Relaxed structures from a DFT study of the Σ33 (714)[11-2] symmetric tilt grain boundary in fcc Rh

They can include metastable forms and reference structures, such as a clean host or a free molecule. Learned potentials proposed many of the starting structures, and made any amorphous part.

One form of the boundary (Rh98), relaxed in r2SCAN:
98
Lattice="4.6548 0 0 0 12.6052 0 0 0 23.6059" pbc="T T T"
Rh 2.742 9.194 0.115
Rh 3.508 4.59 0.252
Rh 4.281 12.591 0.543
Rh 0.403 8.038 0.834
Rh 1.166 3.441 0.992
Rh 1.957 11.465 1.281
Rh 2.737 6.887 1.447
Rh 3.529 2.279 1.604
Rh 4.28 10.319 2.042
Rh 0.379 5.746 2.198
Rh 1.135 1.109 2.404
Rh 1.978 9.193 2.684
Rh 2.752 4.597 2.761
Rh 3.508 12.572 3.196
Rh 4.253 8.048 3.45
Rh 0.325 3.416 3.602
Rh 1.958 6.895 3.926
Rh 1.176 11.484 3.873
Rh 2.679 2.297 3.995
Rh 4.29 5.838 5.128
Rh 3.469 10.573 5.109
Rh 0.358 1.144 5.165
Rh 1.964 4.602 5.164
Rh 1.19 9.179 5.165
Rh 2.648 2.298 6.333
Rh 1.922 6.89 6.401
Rh 1.151 11.471 6.445
Rh 0.301 3.419 6.716
Rh 4.228 8.039 6.869
Rh 3.484 12.556 7.113
Rh 2.726 4.591 7.569
Rh 1.954 9.182 7.646
Rh 1.108 1.096 7.912
Rh 0.349 5.738 8.129
Rh 4.253 10.309 8.283
Rh 3.505 2.27 8.716
Rh 2.712 6.879 8.877
Rh 1.933 11.457 9.039
Rh 1.14 3.433 9.332
Rh 0.377 8.03 9.491
Rh 4.257 12.583 9.776
Rh 3.482 4.578 10.075
Rh 2.716 9.185 10.212
Rh 1.922 1.133 10.487
Rh 1.14 5.717 10.72
Rh 0.373 10.306 10.884
Rh 4.257 2.29 11.24
Rh 3.49 6.879 11.407
Rh 2.708 11.464 11.635
Rh 1.912 3.411 11.918
Rh 1.147 8.015 12.055
Rh 0.374 0.014 12.346
Rh 4.252 4.567 12.637
Rh 3.489 9.164 12.794
Rh 2.697 1.14 13.083
Rh 1.918 5.718 13.25
Rh 1.126 10.327 13.407
Rh 0.375 2.286 13.845
Rh 4.276 6.859 14.001
Rh 3.52 11.496 14.206
Rh 2.677 3.413 14.487
Rh 1.903 8.008 14.564
Rh 1.147 0.033 14.999
Rh 0.401 4.558 15.253
Rh 4.329 9.189 15.405
Rh 3.479 1.121 15.676
Rh 2.697 5.71 15.729
Rh 1.975 10.308 15.798
Rh 1.186 2.032 16.912
Rh 0.364 6.767 16.931
Rh 3.465 3.426 16.968
Rh 2.69 8.003 16.967
Rh 4.296 11.461 16.968
Rh 2.007 10.308 18.136
Rh 3.503 1.134 18.248
Rh 2.733 5.715 18.204
Rh 4.353 9.187 18.519
Rh 0.427 4.567 18.671
Rh 1.171 0.049 18.916
Rh 2.7 3.423 19.448
Rh 1.929 8.015 19.372
Rh 3.547 11.509 19.715
Rh 4.305 6.867 19.932
Rh 0.402 2.296 20.086
Rh 1.15 10.335 20.519
Rh 1.943 5.726 20.68
Rh 2.721 1.148 20.841
Rh 3.515 9.172 21.135
Rh 4.278 4.575 21.294
Rh 0.398 0.022 21.579
Rh 1.173 8.027 21.878
Rh 1.939 3.42 22.015
Rh 2.733 11.472 22.29
Rh 3.514 6.888 22.523
Rh 4.281 2.299 22.687
Rh 0.398 10.315 23.043
Rh 1.165 5.726 23.21
Rh 1.947 1.141 23.438

One form of the boundary (Rh194), relaxed in r2SCAN:
194
Lattice="9.3096 0 0 0 12.6052 0 0 0 23.34" pbc="T T T"
Rh 0.433 5.162 0.125
Rh 5.088 5.17 0.154
Rh 1.202 0.598 0.396
Rh 5.873 0.605 0.368
Rh 1.965 8.598 0.63
Rh 6.652 8.616 0.582
Rh 2.731 4.009 0.903
Rh 7.417 4.026 0.856
Rh 3.51 12.027 1.11
Rh 8.182 12.033 1.082
Rh 4.297 7.448 1.316
Rh 8.95 7.453 1.344
Rh 0.437 2.884 1.571
Rh 5.098 2.898 1.557
Rh 5.873 10.906 1.73
Rh 1.2 10.896 1.797
Rh 1.958 6.288 2.015
Rh 6.646 6.303 2.017
Rh 2.752 1.733 2.318
Rh 7.42 1.739 2.261
Rh 3.504 9.745 2.526
Rh 8.186 9.751 2.524
Rh 4.302 5.16 2.715
Rh 8.971 5.167 2.735
Rh 0.432 0.589 2.934
Rh 5.1 0.599 2.887
Rh 5.92 8.589 3.087
Rh 1.179 8.588 3.187
Rh 1.977 4.005 3.513
Rh 6.645 4.034 3.454
Rh 2.72 12.028 3.701
Rh 7.386 12.058 3.671
Rh 3.462 7.415 3.844
Rh 8.208 7.508 4.008
Rh 4.343 2.896 4.112
Rh 8.983 2.889 4.133
Rh 5.127 10.935 4.224
Rh 0.395 10.926 4.334
Rh 1.241 6.284 4.608
Rh 5.83 6.296 4.562
Rh 6.603 1.748 4.887
Rh 1.938 1.692 4.957
Rh 2.546 9.657 5.154
Rh 7.358 9.789 5.192
Rh 3.567 5.16 5.296
Rh 8.209 5.2 5.292
Rh 4.327 0.598 5.356
Rh 8.926 0.575 5.385
Rh 4.976 8.651 5.398
Rh 1.218 4.085 6.318
Rh 5.872 4.167 6.302
Rh 3.58 2.861 6.586
Rh 8.18 2.886 6.588
Rh 0.135 7.401 6.565
Rh 2.813 7.368 6.579
Rh 6.965 7.389 6.594
Rh 0.252 9.778 6.573
Rh 4.259 10.92 6.573
Rh 1.852 12.032 6.599
Rh 6.622 12.157 6.551
Rh 4.227 0.595 7.81
Rh 8.841 0.585 7.783
Rh 3.465 5.116 7.843
Rh 4.919 8.631 7.755
Rh 8.07 5.164 7.858
Rh 7.315 9.784 7.939
Rh 2.521 9.661 8.005
Rh 1.86 1.726 8.19
Rh 6.521 1.76 8.255
Rh 1.161 6.224 8.516
Rh 5.744 6.24 8.556
Rh 0.327 10.914 8.81
Rh 5.051 10.91 8.937
Rh 8.903 2.87 9.045
Rh 4.265 2.874 9.068
Rh 8.142 7.476 9.117
Rh 3.387 7.383 9.282
Rh 2.641 12.013 9.454
Rh 7.307 12.035 9.473
Rh 1.89 3.982 9.661
Rh 6.555 4.007 9.719
Rh 1.102 8.57 9.947
Rh 5.847 8.573 10.058
Rh 0.358 0.567 10.222
Rh 5.029 0.575 10.266
Rh 4.226 5.144 10.43
Rh 8.897 5.153 10.404
Rh 3.427 9.723 10.632
Rh 8.113 9.736 10.622
Rh 2.672 1.711 10.843
Rh 7.338 1.716 10.893
Rh 1.884 6.277 11.124
Rh 6.573 6.289 11.122
Rh 1.122 10.861 11.353
Rh 5.8 10.869 11.428
Rh 0.355 2.861 11.592
Rh 5.018 2.875 11.609
Rh 4.221 7.435 11.824
Rh 8.877 7.443 11.795
Rh 3.436 12 12.038
Rh 8.108 12.008 12.066
Rh 2.658 3.989 12.252
Rh 7.344 4.008 12.3
Rh 1.893 8.579 12.526
Rh 6.579 8.596 12.573
Rh 1.128 0.572 12.752
Rh 5.799 0.578 12.78
Rh 0.359 5.152 13.014
Rh 5.012 5.157 12.986
Rh 4.212 9.707 13.227
Rh 8.872 9.721 13.241
Rh 3.436 1.699 13.4
Rh 8.11 1.709 13.467
Rh 2.663 6.303 13.687
Rh 7.351 6.317 13.685
Rh 1.889 10.866 13.931
Rh 6.558 10.872 13.988
Rh 1.123 2.854 14.194
Rh 5.806 2.861 14.196
Rh 0.339 7.438 14.405
Rh 5.008 7.445 14.385
Rh 4.21 12.007 14.557
Rh 8.878 12.016 14.604
Rh 3.39 4.016 14.757
Rh 8.131 4.017 14.858
Rh 2.665 8.571 15.124
Rh 7.333 8.6 15.183
Rh 1.924 0.547 15.341
Rh 6.589 0.578 15.371
Rh 5.848 5.191 15.514
Rh 1.101 5.097 15.678
Rh 0.327 9.716 15.803
Rh 4.966 9.71 15.782
Rh 4.182 1.67 15.894
Rh 8.914 1.679 16.004
Rh 3.479 6.309 16.232
Rh 8.069 6.321 16.278
Rh 2.706 10.857 16.557
Rh 7.372 10.913 16.627
Rh 6.764 2.948 16.824
Rh 1.951 2.816 16.862
Rh 1.101 7.405 16.962
Rh 5.743 7.445 16.966
Rh 4.983 12.007 17.026
Rh 4.334 3.954 17.068
Rh 0.383 12.031 17.055
Rh 3.438 8.439 17.972
Rh 8.091 8.52 17.988
Rh 2.687 0.449 18.221
Rh 5.051 1.685 18.243
Rh 9.058 2.827 18.243
Rh 6.497 5.237 18.249
Rh 9.175 5.204 18.235
Rh 7.458 0.573 18.269
Rh 2.344 5.217 18.264
Rh 1.13 9.719 18.258
Rh 5.73 9.745 18.256
Rh 4.391 3.974 19.425
Rh 1.24 7.441 19.528
Rh 5.845 7.489 19.513
Rh 0.469 12.02 19.453
Rh 5.083 12.01 19.48
Rh 1.994 2.822 19.609
Rh 6.789 2.944 19.675
Rh 2.788 10.845 19.925
Rh 7.45 10.879 19.86
Rh 3.565 6.366 20.226
Rh 8.148 6.382 20.186
Rh 8.982 1.691 20.48
Rh 4.259 1.695 20.607
Rh 0.407 9.735 20.715
Rh 5.044 9.732 20.738
Rh 1.167 5.129 20.787
Rh 5.922 5.222 20.952
Rh 2.003 0.57 21.143
Rh 6.668 0.592 21.124
Rh 7.42 8.623 21.331
Rh 2.754 8.598 21.389
Rh 8.207 4.035 21.617
Rh 3.463 4.033 21.728
Rh 4.281 12.031 21.936
Rh 8.952 12.038 21.892
Rh 0.413 7.452 22.074
Rh 5.084 7.461 22.1
Rh 1.197 2.869 22.292
Rh 5.883 2.882 22.302
Rh 6.638 10.894 22.513
Rh 1.971 10.889 22.563
Rh 2.736 6.316 22.792
Rh 7.425 6.328 22.794
Rh 8.187 1.744 23.023
Rh 3.51 1.736 23.098
Rh 4.292 9.73 23.279
Rh 8.955 9.744 23.262

One form of the boundary (Rh102), relaxed in r2SCAN:
102
Lattice="4.6548 0 0 0 12.6052 0 0 0 24.5656" pbc="T T T"
Rh 2.249 8.686 0.027
Rh 3.012 4.066 0.206
Rh 3.793 12.093 0.495
Rh 4.578 7.537 0.731
Rh 0.682 2.914 0.916
Rh 1.484 10.965 1.18
Rh 2.24 6.38 1.4
Rh 3.006 1.768 1.644
Rh 3.804 9.82 1.911
Rh 4.56 5.216 2.085
Rh 0.688 0.63 2.347
Rh 1.48 8.683 2.596
Rh 2.253 4.066 2.733
Rh 3.027 12.107 3.1
Rh 3.797 7.534 3.294
Rh 4.548 2.904 3.493
Rh 0.707 10.98 3.77
Rh 1.479 6.37 3.895
Rh 2.225 1.767 4.243
Rh 3.015 9.834 4.525
Rh 3.741 5.166 4.671
Rh 4.57 0.682 4.992
Rh 0.736 8.674 5.116
Rh 1.46 4.067 5.164
Rh 2.244 12.159 5.749
Rh 2.976 7.489 5.899
Rh 0.649 6.355 6.314
Rh 4.598 10.937 6.29
Rh 3.399 2.782 6.361
Rh 2.265 9.922 7.337
Rh 0.766 3.997 7.442
Rh 3.955 0.505 7.582
Rh 3.133 5.233 7.603
Rh 4.621 8.611 7.559
Rh 1.638 1.616 8.214
Rh 0.853 6.27 8.742
Rh 0.097 10.835 8.824
Rh 3.922 2.75 9.002
Rh 3.136 7.396 9.25
Rh 2.409 11.91 9.386
Rh 1.661 3.929 9.78
Rh 0.89 8.556 9.965
Rh 0.091 0.508 10.146
Rh 3.935 5.079 10.431
Rh 3.192 9.688 10.63
Rh 2.403 1.626 10.87
Rh 1.636 6.219 11.179
Rh 0.882 10.853 11.355
Rh 0.072 2.791 11.602
Rh 3.967 7.382 11.82
Rh 3.203 11.974 12.026
Rh 2.406 3.919 12.31
Rh 1.643 8.539 12.488
Rh 0.862 0.512 12.777
Rh 0.077 5.068 13.013
Rh 3.973 9.691 13.199
Rh 3.171 1.64 13.462
Rh 2.415 6.225 13.683
Rh 1.649 10.837 13.927
Rh 0.851 2.785 14.194
Rh 0.095 7.389 14.367
Rh 3.967 11.976 14.63
Rh 3.175 3.922 14.879
Rh 2.402 8.54 15.015
Rh 1.628 0.498 15.382
Rh 0.858 5.071 15.577
Rh 0.107 9.701 15.776
Rh 3.948 1.625 16.053
Rh 3.176 6.235 16.178
Rh 2.43 10.838 16.526
Rh 1.64 2.771 16.807
Rh 0.914 7.44 16.954
Rh 0.084 11.924 17.275
Rh 3.919 3.931 17.399
Rh 3.195 8.538 17.447
Rh 2.411 0.447 18.032
Rh 1.678 5.117 18.182
Rh 0.057 1.668 18.573
Rh 4.005 6.251 18.596
Rh 1.256 9.823 18.644
Rh 2.39 2.683 19.619
Rh 3.888 8.608 19.725
Rh 0.033 3.995 19.842
Rh 1.521 7.372 19.886
Rh 0.7 12.1 19.865
Rh 3.016 10.989 20.496
Rh 3.802 6.335 21.025
Rh 4.558 1.77 21.107
Rh 0.732 9.855 21.285
Rh 1.519 5.21 21.533
Rh 2.245 0.695 21.669
Rh 2.993 8.677 22.063
Rh 3.765 4.049 22.248
Rh 4.563 12.098 22.429
Rh 0.72 7.526 22.713
Rh 1.463 2.918 22.913
Rh 2.251 10.979 23.153
Rh 3.018 6.387 23.461
Rh 3.772 1.752 23.638
Rh 4.583 9.814 23.884
Rh 0.688 5.223 24.103
Rh 1.451 0.632 24.309

One form of the boundary (Rh102), relaxed in r2SCAN:
102
Lattice="4.6548 0 0 0 12.6052 0 0 0 24.4427" pbc="T T T"
Rh 4.634 7.455 0.22
Rh 0.753 2.85 0.477
Rh 1.533 10.9 0.657
Rh 2.307 6.297 0.927
Rh 3.079 1.7 1.195
Rh 3.858 9.749 1.366
Rh 4.634 5.138 1.623
Rh 0.755 0.584 1.912
Rh 1.534 8.599 2.036
Rh 2.304 3.982 2.353
Rh 3.09 12.025 2.555
Rh 3.856 7.459 2.772
Rh 4.636 2.86 3.076
Rh 0.756 10.871 3.214
Rh 1.55 6.307 3.431
Rh 2.321 1.704 3.812
Rh 3.064 9.713 3.948
Rh 3.83 5.17 4.176
Rh 4.64 0.593 4.522
Rh 0.774 8.598 4.571
Rh 1.544 4.068 4.889
Rh 2.326 11.921 5.094
Rh 3.006 7.467 5.447
Rh 3.899 2.984 5.668
Rh 0.693 6.322 5.844
Rh 4.612 10.821 5.758
Rh 1.02 0.235 7.039
Rh 3.367 0.855 7.01
Rh 1.527 2.736 7.033
Rh 3.031 5.185 7.027
Rh 0.053 8.579 7.026
Rh 2.378 9.806 7.237
Rh 0.752 6.307 8.21
Rh 0.033 10.831 8.326
Rh 3.914 2.973 8.404
Rh 3.059 7.434 8.633
Rh 2.381 11.971 8.989
Rh 1.577 4.062 9.185
Rh 0.824 8.598 9.483
Rh 0.022 0.61 9.567
Rh 3.872 5.173 9.889
Rh 3.12 9.725 10.102
Rh 2.365 1.712 10.27
Rh 1.591 6.313 10.636
Rh 0.803 10.876 10.858
Rh 0.024 2.863 11.003
Rh 3.902 7.468 11.291
Rh 3.133 12.029 11.523
Rh 2.347 3.997 11.717
Rh 1.582 8.606 12.024
Rh 0.799 0.582 12.169
Rh 0.021 5.151 12.441
Rh 3.902 9.755 12.698
Rh 3.122 1.705 12.879
Rh 2.347 6.308 13.148
Rh 1.576 10.905 13.417
Rh 0.796 2.857 13.587
Rh 0.021 7.467 13.844
Rh 3.899 12.021 14.134
Rh 3.121 4.007 14.258
Rh 2.35 8.623 14.574
Rh 1.564 0.58 14.776
Rh 0.799 5.146 14.993
Rh 0.019 9.746 15.297
Rh 3.898 1.734 15.435
Rh 3.105 6.298 15.653
Rh 2.334 10.902 16.033
Rh 1.59 2.893 16.169
Rh 0.825 7.435 16.397
Rh 0.015 12.012 16.743
Rh 3.881 4.008 16.792
Rh 3.11 8.538 17.11
Rh 2.329 0.685 17.315
Rh 1.649 5.139 17.669
Rh 0.756 9.621 17.889
Rh 0.043 1.784 17.98
Rh 3.962 6.283 18.065
Rh 4.602 4.026 19.248
Rh 1.624 7.42 19.248
Rh 1.288 11.75 19.231
Rh 3.127 9.87 19.255
Rh 3.634 12.371 19.26
Rh 2.277 2.799 19.459
Rh 3.903 6.298 20.431
Rh 4.622 1.774 20.547
Rh 0.741 9.632 20.626
Rh 1.596 5.171 20.854
Rh 2.274 0.634 21.21
Rh 3.078 8.543 21.407
Rh 3.831 4.007 21.704
Rh 4.633 11.995 21.788
Rh 0.783 7.432 22.111
Rh 1.534 2.88 22.323
Rh 2.29 10.893 22.491
Rh 3.064 6.292 22.857
Rh 3.852 1.73 23.079
Rh 4.63 9.743 23.224
Rh 0.752 5.137 23.512
Rh 1.521 0.576 23.744
Rh 2.308 8.609 23.938
Rh 3.073 3.999 24.245
Rh 3.856 12.024 24.39

The cleaved cell (Rh98, net moment 0.5 μB), relaxed in r2SCAN:
98
Lattice="4.6548 0 0 0 12.6052 0 0 0 36.6059" pbc="T T F"
Rh 2.954 2.347 6.963
Rh 2.168 6.923 7.166
Rh 1.414 11.521 7.375
Rh 0.621 3.443 7.566
Rh 4.492 8.033 7.774
Rh 3.737 0.049 8.014
Rh 2.956 4.632 8.188
Rh 2.174 9.214 8.381
Rh 1.382 1.166 8.632
Rh 0.604 5.747 8.86
Rh 4.486 10.347 9.059
Rh 3.74 2.331 9.405
Rh 2.952 6.894 9.601
Rh 2.19 11.484 9.816
Rh 1.418 3.473 10.075
Rh 0.636 8.048 10.269
Rh 4.53 0.023 10.562
Rh 3.742 4.609 10.789
Rh 2.973 9.209 10.977
Rh 2.196 1.178 11.238
Rh 1.403 5.752 11.465
Rh 0.633 10.352 11.659
Rh 4.514 2.329 11.939
Rh 3.731 6.909 12.135
Rh 2.96 11.497 12.389
Rh 2.168 3.448 12.631
Rh 1.388 8.06 12.79
Rh 0.628 0.062 13.116
Rh 4.499 4.605 13.364
Rh 3.745 9.203 13.54
Rh 2.955 1.18 13.826
Rh 2.161 5.744 13.99
Rh 1.373 10.361 14.179
Rh 0.643 2.339 14.577
Rh 4.553 6.888 14.758
Rh 3.78 11.556 14.993
Rh 2.925 3.456 15.176
Rh 2.165 8.038 15.251
Rh 1.413 0.085 15.78
Rh 0.645 4.549 16.104
Rh 4.552 9.129 16.256
Rh 3.764 1.2 16.413
Rh 2.982 5.732 16.444
Rh 2.266 10.307 16.522
Rh 4.331 11.523 17.648
Rh 3.314 3.442 17.684
Rh 2.563 7.994 17.682
Rh 0.222 6.82 17.997
Rh 0.986 2.227 18.15
Rh 1.734 10.308 18.82
Rh 2.477 5.696 18.909
Rh 3.279 1.104 18.983
Rh 4.124 9.202 19.288
Rh 0.214 4.545 19.452
Rh 0.973 0.002 19.711
Rh 1.708 7.998 20.089
Rh 2.494 3.389 20.196
Rh 3.315 11.469 20.465
Rh 4.06 6.84 20.682
Rh 0.173 2.263 20.857
Rh 0.937 10.311 21.247
Rh 1.719 5.696 21.409
Rh 2.514 1.13 21.594
Rh 3.288 9.158 21.875
Rh 4.051 4.554 22.061
Rh 0.18 12.597 22.329
Rh 0.943 7.991 22.596
Rh 1.715 3.401 22.775
Rh 2.506 11.456 23.049
Rh 3.274 6.856 23.266
Rh 4.053 2.279 23.469
Rh 0.167 10.29 23.778
Rh 0.941 5.699 23.97
Rh 1.736 1.129 24.2
Rh 2.516 9.151 24.455
Rh 3.288 4.565 24.649
Rh 4.077 12.595 24.894
Rh 0.186 7.998 25.145
Rh 0.966 3.413 25.345
Rh 1.753 11.444 25.596
Rh 2.518 6.846 25.822
Rh 3.305 2.265 26.032
Rh 4.076 10.291 26.307
Rh 0.191 5.712 26.522
Rh 0.967 1.117 26.759
Rh 1.737 9.136 26.999
Rh 2.51 4.563 27.198
Rh 3.27 12.587 27.502
Rh 4.034 7.987 27.746
Rh 0.152 3.403 27.956
Rh 0.957 11.454 28.194
Rh 1.728 6.866 28.421
Rh 2.505 2.283 28.579
Rh 3.276 10.284 28.806
Rh 4.047 5.681 29.026
Rh 0.184 1.146 29.205
Rh 0.949 9.172 29.432
Rh 1.722 4.574 29.643

The cleaved cell (Rh98, net moment 4.3 μB), relaxed in r2SCAN:
98
Lattice="4.6548 0 0 0 12.6052 0 0 0 36.6059" pbc="T T F"
Rh 2.489 12.6 6.858
Rh 1.707 4.568 7.084
Rh 0.941 9.152 7.286
Rh 0.166 1.101 7.481
Rh 4.031 5.68 7.709
Rh 3.266 10.293 7.904
Rh 2.499 2.278 8.093
Rh 1.71 6.851 8.312
Rh 0.92 11.415 8.53
Rh 0.147 3.394 8.789
Rh 4.019 7.986 8.985
Rh 3.282 12.58 9.295
Rh 2.497 4.54 9.525
Rh 1.725 9.123 9.732
Rh 0.965 1.12 9.988
Rh 0.178 5.692 10.211
Rh 4.064 10.272 10.436
Rh 3.291 2.26 10.697
Rh 2.504 6.842 10.913
Rh 1.738 11.427 11.142
Rh 0.955 3.404 11.39
Rh 0.167 7.989 11.582
Rh 4.064 12.584 11.838
Rh 3.275 4.554 12.081
Rh 2.492 9.13 12.293
Rh 1.721 1.117 12.537
Rh 0.928 5.688 12.762
Rh 0.153 10.284 12.963
Rh 4.041 2.264 13.269
Rh 3.259 6.842 13.467
Rh 2.496 11.444 13.688
Rh 1.703 3.388 13.962
Rh 0.925 7.978 14.14
Rh 0.172 12.587 14.424
Rh 4.037 4.544 14.671
Rh 3.273 9.146 14.864
Rh 2.499 1.117 15.137
Rh 1.705 5.683 15.325
Rh 0.922 10.299 15.492
Rh 0.159 2.25 15.878
Rh 4.047 6.828 16.051
Rh 3.301 11.457 16.274
Rh 2.482 3.378 16.541
Rh 1.694 7.985 16.649
Rh 0.964 12.595 17.03
Rh 0.2 4.534 17.279
Rh 4.111 9.189 17.449
Rh 3.27 1.091 17.758
Rh 2.462 5.683 17.827
Rh 1.722 10.296 17.92
Rh 0.976 2.215 18.586
Rh 0.209 6.809 18.738
Rh 3.304 3.429 19.05
Rh 2.55 7.981 19.057
Rh 4.321 11.509 19.095
Rh 2.259 10.297 20.215
Rh 3.754 1.188 20.324
Rh 2.976 5.721 20.29
Rh 4.547 9.115 20.478
Rh 0.639 4.541 20.627
Rh 1.403 0.074 20.956
Rh 2.158 8.029 21.488
Rh 2.916 3.444 21.556
Rh 3.763 11.544 21.76
Rh 4.547 6.878 21.977
Rh 0.633 2.329 22.159
Rh 1.361 10.356 22.555
Rh 2.151 5.731 22.74
Rh 2.947 1.172 22.912
Rh 3.741 9.186 23.197
Rh 4.49 4.59 23.367
Rh 0.624 0.053 23.625
Rh 1.394 8.059 23.957
Rh 2.161 3.435 24.099
Rh 2.953 11.488 24.344
Rh 3.729 6.898 24.587
Rh 4.507 2.312 24.797
Rh 0.627 10.348 25.076
Rh 1.395 5.733 25.263
Rh 2.191 1.159 25.506
Rh 2.964 9.211 25.763
Rh 3.734 4.606 25.943
Rh 4.521 0.004 26.185
Rh 0.62 8.04 26.463
Rh 1.408 3.467 26.648
Rh 2.155 11.464 26.987
Rh 2.939 6.874 27.125
Rh 3.734 2.328 27.326
Rh 4.483 10.36 27.669
Rh 0.594 5.743 27.867
Rh 1.383 1.131 28.101
Rh 2.155 9.18 28.294
Rh 2.942 4.623 28.526
Rh 3.728 0.08 28.663
Rh 4.487 8.027 28.95
Rh 0.604 3.432 29.16
Rh 2.168 6.912 29.568
Rh 2.933 2.35 29.748

The cleaved cell (Rh98, net moment 0.5 μB), relaxed in r2SCAN under constraints:
98
Lattice="4.6548 0 0 0 12.6052 0 0 0 36.6059" pbc="T T F"
Rh 2.705 2.313 6.974
Rh 1.914 6.881 7.177
Rh 1.161 11.488 7.376
Rh 0.37 3.408 7.585
Rh 4.237 7.993 7.784
Rh 3.486 0.016 8.016
Rh 2.704 4.594 8.207
Rh 1.923 9.176 8.386
Rh 1.132 1.131 8.639
Rh 0.351 5.706 8.875
Rh 4.233 10.31 9.059
Rh 3.493 2.298 9.423
Rh 2.702 6.854 9.614
Rh 1.941 11.448 9.821
Rh 1.166 3.434 10.1
Rh 0.387 8.01 10.275
Rh 4.28 12.6 10.557
Rh 3.492 4.57 10.812
Rh 2.72 9.166 10.981
Rh 1.944 1.145 11.243
Rh 1.153 5.712 11.473
Rh 0.378 10.309 11.644
Rh 4.257 2.29 11.988
Rh 3.49 6.879 12.154
Rh 2.708 11.464 12.382
Rh 1.912 3.411 12.665
Rh 1.147 8.015 12.802
Rh 0.374 0.014 13.093
Rh 4.252 4.567 13.384
Rh 3.489 9.164 13.542
Rh 2.697 1.14 13.831
Rh 1.918 5.718 13.997
Rh 1.126 10.327 14.154
Rh 0.375 2.286 14.592
Rh 4.276 6.859 14.748
Rh 3.52 11.496 14.954
Rh 2.677 3.413 15.234
Rh 1.903 8.008 15.311
Rh 1.147 0.033 15.746
Rh 0.401 4.558 16
Rh 4.329 9.189 16.153
Rh 3.479 1.121 16.423
Rh 2.697 5.71 16.476
Rh 1.975 10.308 16.546
Rh 1.186 2.032 17.66
Rh 3.465 3.426 17.715
Rh 0.364 6.767 17.678
Rh 2.69 8.003 17.714
Rh 4.296 11.461 17.715
Rh 2.007 10.308 18.883
Rh 3.503 1.134 18.995
Rh 2.733 5.715 18.951
Rh 4.353 9.187 19.267
Rh 0.427 4.567 19.419
Rh 1.171 0.049 19.663
Rh 1.929 8.015 20.119
Rh 2.7 3.423 20.196
Rh 3.547 11.509 20.462
Rh 4.305 6.867 20.679
Rh 0.402 2.296 20.833
Rh 1.15 10.335 21.266
Rh 1.943 5.726 21.427
Rh 2.721 1.148 21.589
Rh 3.515 9.172 21.882
Rh 4.278 4.575 22.041
Rh 0.398 0.022 22.326
Rh 1.173 8.027 22.625
Rh 1.939 3.42 22.762
Rh 2.733 11.472 23.037
Rh 3.514 6.888 23.27
Rh 4.281 2.299 23.434
Rh 0.392 10.315 23.778
Rh 1.166 5.72 23.963
Rh 1.959 1.152 24.192
Rh 2.743 9.181 24.464
Rh 3.515 4.588 24.639
Rh 4.302 0.011 24.886
Rh 0.411 8.023 25.159
Rh 1.193 3.435 25.336
Rh 1.98 11.468 25.598
Rh 2.746 6.869 25.818
Rh 3.536 2.289 26.01
Rh 4.303 10.316 26.312
Rh 0.419 5.732 26.517
Rh 1.196 1.139 26.752
Rh 1.965 9.159 27.003
Rh 2.738 4.584 27.186
Rh 3.499 0.007 27.493
Rh 4.261 8.01 27.752
Rh 0.378 3.424 27.948
Rh 1.188 11.481 28.198
Rh 1.955 6.889 28.417
Rh 2.734 2.307 28.563
Rh 3.505 10.31 28.811
Rh 4.272 5.697 29.023
Rh 0.412 1.169 29.197
Rh 1.176 9.2 29.434
Rh 1.95 4.595 29.631
